Relaxed structures: Fm-3m Xe(111) on P-3m1 SrMg2Bi2(0001)

4 cells of Xe(111) on 3 of SrMg2Bi2(0001), with [1-10] along [1-100]; the film is strained by −4.0% and −4.0% in the plane and +2.2% along its normal. The learned potential PET-MAD placed the film on the substrate, for up to three pairs of terminations. DFT then relaxed up to 6 Å on each side of the interface, with the rest of the substrate held and the rest of the film rigid, and the same atoms of each slab alone.

The interface (Bi18Mg18Sr9Xe24), relaxed in r2SCAN+rVV10:
69
Lattice="0 8.3066 0 -7.1937 -4.1533 0 0 0 57.6" pbc="T T F"
Mg -4.798 -2.765 7.194
Mg -2.4 1.388 7.194
Mg -0.003 5.541 7.194
Bi -2.398 -1.383 7.765
Bi -4.796 2.771 7.765
Bi 0 2.771 7.765
Sr -7.19 -4.151 9.894
Sr -4.792 0.002 9.894
Sr -2.394 4.156 9.894
Bi -4.796 -2.769 11.924
Bi -2.398 1.384 11.924
Bi 0 5.538 11.924
Mg -2.398 -1.384 12.884
Mg -4.796 2.769 12.884
Mg 0 2.769 12.884
Mg -4.796 -2.769 14.874
Mg -2.398 1.384 14.874
Mg 0 5.538 14.874
Bi -2.398 -1.384 15.835
Bi -4.796 2.769 15.835
Bi 0 2.769 15.835
Sr -4.796 0 17.849
Sr 0 0 17.849
Sr -2.398 4.153 17.849
Bi -4.796 -2.769 19.863
Bi -2.398 1.384 19.863
Bi 0 5.538 19.863
Mg -2.398 -1.384 20.824
Mg -4.796 2.769 20.824
Mg 0 2.769 20.824
Mg -4.796 -2.769 22.813
Mg -2.398 1.384 22.813
Mg 0 5.538 22.813
Bi -2.398 -1.384 23.774
Bi -4.796 2.769 23.774
Bi 0 2.769 23.774
Sr -4.8 -0.004 25.785
Sr -0.001 0.001 25.785
Sr -2.395 4.149 25.785
Bi -4.802 -2.769 27.933
Bi -2.398 1.384 27.929
Bi -0.003 5.529 27.936
Mg -4.795 2.764 28.517
Mg -2.398 6.918 28.517
Mg -0.001 2.762 28.564
Xe -0.06 2.67 32.102
Xe -3.685 0.571 32.329
Xe -3.637 4.724 32.355
Xe -0.069 6.851 32.376
Xe -6.043 0.576 35.916
Xe -2.428 2.651 35.9
Xe -6.037 4.74 35.923
Xe -2.443 6.812 35.959
Xe -4.835 -1.504 39.523
Xe -1.239 0.573 39.523
Xe -4.835 2.65 39.523
Xe -1.239 4.726 39.523
Xe -3.636 0.573 43.136
Xe -0.04 2.65 43.136
Xe -3.636 4.726 43.136
Xe -0.04 6.803 43.136
Xe -6.033 0.568 46.745
Xe -2.437 2.644 46.745
Xe -6.033 4.721 46.745
Xe -2.437 6.798 46.745
Xe -4.834 -1.505 50.354
Xe -1.237 0.572 50.354
Xe -4.834 2.648 50.354
Xe -1.237 4.725 50.354

The strained slab of Fm-3m Xe(111) alone (Xe24), relaxed in r2SCAN+rVV10:
24
Lattice="0 8.3066 0 -7.1937 -4.1533 0 0 0 32" pbc="T T F"
Xe -3.652 0.559 6.941
Xe -0.055 2.634 6.942
Xe -3.652 4.712 6.93
Xe -0.054 6.785 6.928
Xe -6.06 0.564 10.582
Xe -2.46 2.639 10.584
Xe -6.056 4.716 10.58
Xe -2.463 6.792 10.581
Xe -4.835 -1.51 14.241
Xe -1.239 0.566 14.241
Xe -4.835 2.643 14.241
Xe -1.239 4.72 14.241
Xe -3.637 0.566 17.853
Xe -0.04 2.643 17.853
Xe -3.637 4.72 17.853
Xe -0.04 6.796 17.853
Xe -6.033 0.561 21.462
Xe -2.437 2.638 21.462
Xe -6.033 4.714 21.462
Xe -2.437 6.791 21.462
Xe -4.834 -1.512 25.072
Xe -1.237 0.565 25.072
Xe -4.834 2.642 25.072
Xe -1.237 4.718 25.072
